Relaxed surfaces of BaMgPt2O6 (C2221)

Miller indices refer to the conventional cell with roughly a = 9.2 Å, b = 5.3 Å, c = 12.3 Å. A slab's termination, or an adsorbate's site, needn't be the most stable one. Unless it was free, the lattice is the bulk crystal's, which may come from another functional.

A (001) slab (4 Ba, 4 Mg, 24 O and 8 Pt atoms), relaxed in r2SCAN:
40
Lattice="5.2977 0 0 0 9.2405 0 0 0 28.081" pbc="T T F"
Ba 3.475 0.078 8.286
O 4.398 4.517 9.939
O 1.857 6.162 9.902
O 4.409 7.731 9.907
O 1.733 9.213 9.946
O 4.425 1.503 9.978
O 1.752 3.068 9.971
Mg 0.031 6.115 10.808
Pt 2.654 4.603 10.933
Pt 0.004 3.065 10.979
Pt 2.651 7.664 10.967
Pt 5.294 9.218 11.013
Mg 2.628 1.607 11.102
O 3.524 6.159 11.946
O 3.545 3.128 12.032
O 0.881 4.586 11.96
O 0.903 7.684 11.981
O 3.55 9.186 12.023
O 0.83 1.486 12.059
Ba 4.429 4.686 13.979
Ba 1.78 9.175 14.102
O 0.896 1.492 16.049
O 3.479 3.134 16.022
O 3.53 0.034 16.121
O 0.901 4.674 16.058
O 3.552 6.177 16.1
O 0.875 7.702 16.135
Mg 5.277 3.013 16.979
Pt 0.005 0.017 17.148
Pt 2.653 1.556 17.102
Pt 2.646 4.643 17.068
Pt 0.003 6.197 17.114
Mg 2.679 7.745 17.273
O 1.749 0.103 18.142
O 4.401 1.552 18.11
O 1.777 3.117 18.103
O 4.382 4.647 18.135
O 1.76 6.13 18.174
O 4.505 7.698 18.179
Ba 0.827 4.542 19.795

A (001) slab (2 Ba, 2 Mg, 12 O and 4 Pt atoms), relaxed in r2SCAN with the first 7 atoms held:
20
Lattice="5.2977 0 0 2.6489 4.6202 0 0 0 26.0448" pbc="T T F"
Mg 2.649 1.559 10.97
Pt 5.298 3.055 10.97
Pt 2.649 4.605 10.97
O 6.145 1.517 12.002
O 3.547 3.097 12.004
O 6.19 4.568 11.992
Ba 1.771 0 14.041
Ba 6.184 4.599 8.075
O 4.438 1.513 9.911
O 7.054 3.086 9.913
O 4.416 4.579 9.918
O 3.516 0.059 15.928
O 6.157 1.603 15.921
O 3.513 3.137 15.927
Pt 2.636 1.608 16.949
Pt 5.274 0.058 16.95
Mg 5.293 3.118 17.138
O 1.704 0.149 17.909
O 4.347 1.503 17.938
O 1.863 3.14 17.939
